Relaxed surfaces of Hf4BN2 (R-3m)

Miller indices refer to the conventional cell with roughly a = 3.2 Å, c = 31.9 Å. A slab's termination, or an adsorbate's site, needn't be the most stable one. Unless it was free, the lattice is the bulk crystal's, which may come from another functional.

A (10-17) slab (4 B, 16 Hf and 8 N atoms), relaxed in RPBE:
28
Lattice="3.3175 0 0 -1.6587 12.5325 0 0 0 22.872" pbc="T T F"
B 1.659 3.32 7.587
N 0 12.486 7.647
Hf 1.658 11.048 7.672
Hf 0 1.628 7.834
Hf 0 5.034 7.921
N 1.659 6.737 7.963
Hf 0 8.189 8.208
N 0 1.532 10.029
Hf 0 12.464 9.992
Hf 1.659 3.206 10.156
B 0 4.852 10.19
Hf 1.659 6.509 10.342
N 0 8.197 10.414
Hf 1.659 9.803 10.516
Hf 0 1.431 12.356
N 1.659 3.037 12.458
Hf 0 4.725 12.53
B 1.659 6.382 12.682
Hf 0 8.028 12.716
N 1.659 9.702 12.843
Hf 0 11.302 12.88
Hf 1.659 3.044 14.664
N 0 4.496 14.909
Hf 1.659 6.2 14.951
Hf 1.659 9.605 15.038
Hf 0 0.185 15.2
N 0 11.28 15.225
B 0 7.913 15.285

A (10-17) slab with H added as an adsorbate (8 B, 1 H, 32 Hf and 16 N atoms), relaxed in RPBE with the first 28 atoms held:
57
Lattice="6.635 0 0 -1.6587 12.5325 0 0 0 22.872" pbc="T T F"
B 1.659 3.32 6.337
B 4.976 3.32 6.337
Hf 1.658 11.048 6.422
Hf 4.976 11.048 6.422
N 0 12.486 6.397
N 3.317 12.486 6.397
Hf 0 1.628 6.584
Hf 3.317 1.628 6.584
Hf 0 5.034 6.671
Hf 3.317 5.034 6.671
N 1.659 6.737 6.713
N 4.976 6.737 6.713
Hf 0 8.189 6.958
Hf 3.317 8.189 6.958
Hf 0 12.464 8.742
Hf 3.317 12.464 8.742
N 0 1.532 8.779
N 3.317 1.532 8.779
Hf 1.659 3.206 8.906
Hf 4.976 3.206 8.906
B 0 4.852 8.94
B 3.317 4.852 8.94
Hf 1.659 6.509 9.092
Hf 4.976 6.509 9.092
N 0 8.197 9.164
N 3.317 8.197 9.164
Hf 1.659 9.803 9.266
Hf 4.976 9.803 9.266
Hf 0.001 1.43 11.105
Hf 3.316 1.43 11.104
N 1.658 3.046 11.226
N 4.976 3.038 11.21
Hf 0 4.727 11.28
Hf 3.318 4.727 11.28
B 1.659 6.38 11.435
B 4.976 6.385 11.432
Hf 0.001 8.029 11.465
Hf 3.318 8.031 11.464
N 1.656 9.705 11.594
N 4.976 9.706 11.594
Hf -0.003 11.308 11.631
Hf 3.314 11.307 11.634
Hf 1.658 3.004 13.422
Hf 4.976 3.049 13.402
N 3.311 4.49 13.649
N 0.007 4.49 13.65
Hf 1.659 6.196 13.701
Hf 4.976 6.207 13.698
Hf 1.658 9.609 13.785
Hf 4.974 9.609 13.785
Hf 0.005 0.193 13.949
Hf 3.313 0.193 13.948
B 0 7.913 14.032
B 3.317 7.911 14.031
N 0.001 11.262 13.961
N 3.318 11.283 13.962
H 1.659 1.371 14.7
